Relaxed crystal structures

Zr2TiO6 (P42/mnm), relaxed in HSE06:
{"group": "P4_2/mnm", "cell": {"a": 4.762, "c": 9.439}, "sites": [["Zr", "4e", 0, 0, 0.3328], ["Ti", "2a", 0, 0, 0], ["O", "4f", 0.2955, 0.2955, 0], ["O", "8j", 0.3105, 0.3105, 0.3425]]}

Ti2TeO6 (Pbcn), relaxed in HSE06:
{"group": "Pbcn", "cell": {"a": 14.597, "b": 5.501, "c": 5.248}, "sites": [["Te", "4c", 0, 0.1619, 0.75], ["Ti", "8d", 0.1748, 0.372, 0.3012], ["O", "8d", 0.0754, 0.0867, 0.4173], ["O", "8d", 0.1037, 0.4253, 1.0243], ["O", "8d", 0.2553, 0.1284, 0.1695]]}

Ti2PoO6 (Pbcn), relaxed in HSE06:
{"group": "Pbcn", "cell": {"a": 14.373, "b": 5.475, "c": 5.159}, "sites": [["Po", "4c", 0, 0.2145, 0.75], ["Ti", "8d", 0.1723, 0.3326, 0.3104], ["O", "8d", 0.083, 0.0931, 0.4135], ["O", "8d", 0.096, 0.4301, 0.0282], ["O", "8d", 0.2595, 0.1331, 0.1525]]}

Ti2PoO6 (Pnma), relaxed in HSE06:
{"group": "Pnma", "cell": {"a": 10.894, "b": 7.45, "c": 5.117}, "sites": [["Po", "4c", 0.0439, 0.25, 0.5801], ["Ti", "8d", 0.1457, 0.9922, 0.0444], ["O", "8d", 0.9716, 0.0273, 0.241], ["O", "8d", 0.2128, 0.0653, 0.3785], ["O", "4c", 0.1426, 0.25, 0.9352], ["O", "4c", 0.8845, 0.25, 0.8261]]}

TiPo2O6 (Aea2), relaxed in HSE06:
{"group": "Aea2", "cell": {"a": 5.331, "b": 15.337, "c": 5.828}, "sites": [["Ti", "4a", 0, 0, 0], ["Po", "8b", 0.0119, 0.1604, 0.3902], ["O", "8b", 0.1169, 0.387, 0.5814], ["O", "8b", 0.1961, 0.2293, 0.7504], ["O", "8b", 0.2498, 0.0391, 0.3111]]}

Th2TiO6 (Ccce), relaxed in HSE06:
{"group": "Ccce", "origin": 2, "cell": {"a": 5.54, "b": 15.631, "c": 5.558}, "sites": [["Th", "8f", 0, 0.5892, 0.25], ["Ti", "4a", 0, 0.25, 0.25], ["O", "8h", 0.25, 0, 0.0128], ["O", "16i", 0.1776, 0.1724, 0.4254]]}

PbNb2O6 (Pbcn), relaxed in HSE06:
{"group": "Pbcn", "cell": {"a": 15.664, "b": 6.001, "c": 5.253}, "sites": [["Pb", "4c", 0, 0.2234, 0.75], ["Nb", "8d", 0.1702, 0.3191, 0.2913], ["O", "8d", 0.094, 0.1148, 0.3823], ["O", "8d", 0.1107, 0.4339, 0.0001], ["O", "8d", 0.2554, 0.1482, 0.1126]]}

GeNb2O6 (Pbcn), relaxed in HSE06:
{"group": "Pbcn", "cell": {"a": 14.972, "b": 5.719, "c": 5.276}, "sites": [["Ge", "4c", 0, 0.158, 0.75], ["Nb", "8d", 0.1647, 0.3219, 0.3018], ["O", "8d", 0.0821, 0.098, 0.3968], ["O", "8d", 0.1075, 0.4224, 1.0097], ["O", "8d", 0.2572, 0.1446, 0.1408]]}

TiPo2O6 (Pbcn), relaxed in HSE06:
{"group": "Pbcn", "cell": {"a": 15.92, "b": 5.498, "c": 5.353}, "sites": [["Ti", "4c", 0, 0.3456, 0.25], ["Po", "8d", 0.1551, 0.1938, 0.6995], ["O", "8d", 0.0806, 0.0941, 0.344], ["O", "8d", 0.0685, 0.4283, 0.9553], ["O", "8d", 0.2258, 0.0856, 1.0147]]}

Ti2PoO6 (C2/c), relaxed in HSE06:
{"group": "C2/c", "cell": {"a": 10.72, "b": 8.86, "c": 5.13, "beta": 117.57}, "sites": [["Ti", "8f", 0.2465, 0.0843, 0.0092], ["Po", "4e", 0, 0.2612, 0.25], ["O", "8f", 0.1319, 0.4233, 0.5404], ["O", "8f", 0.1386, 0.2531, 0.0299], ["O", "8f", 0.1454, 0.0612, 0.6055]]}

Ti2PoO6 (C2), relaxed in HSE06:
{"group": "C2", "cell": {"a": 9.76, "b": 3.754, "c": 6.872, "beta": 116.53}, "sites": [["Po", "2a", 0, 0.05, 0], ["Ti", "4c", 0.8262, -0.0264, 0.3972], ["O", "4c", 0.9818, -0.0137, 0.3109], ["O", "4c", 0.6569, -0.0441, 0.114], ["O", "4c", 0.2888, -0.0313, 0.4152]]}

Ti2PoO6 (P-1), relaxed in HSE06:
{"group": "P-1", "cell": {"a": 5.207, "b": 6.657, "c": 7.422, "alpha": 106.3, "beta": 110.42, "gamma": 98.75}, "sites": [["Ti", "2i", 0.241, 0.3877, 0.0269], ["Ti", "2i", 0.2452, 0.4027, 0.542], ["Po", "2i", 0.4929, 0, 0.2531], ["O", "2i", 0.146, 0.692, 0.5699], ["O", "2i", 0.1597, 0.6886, 0.095], ["O", "2i", 0.2886, 0.1084, 0.9272], ["O", "2i", 0.3219, 0.1238, 0.5249], ["O", "2i", 0.3325, 0.3884, 0.3071], ["O", "2i", 0.3376, 0.4559, 0.8226]]}
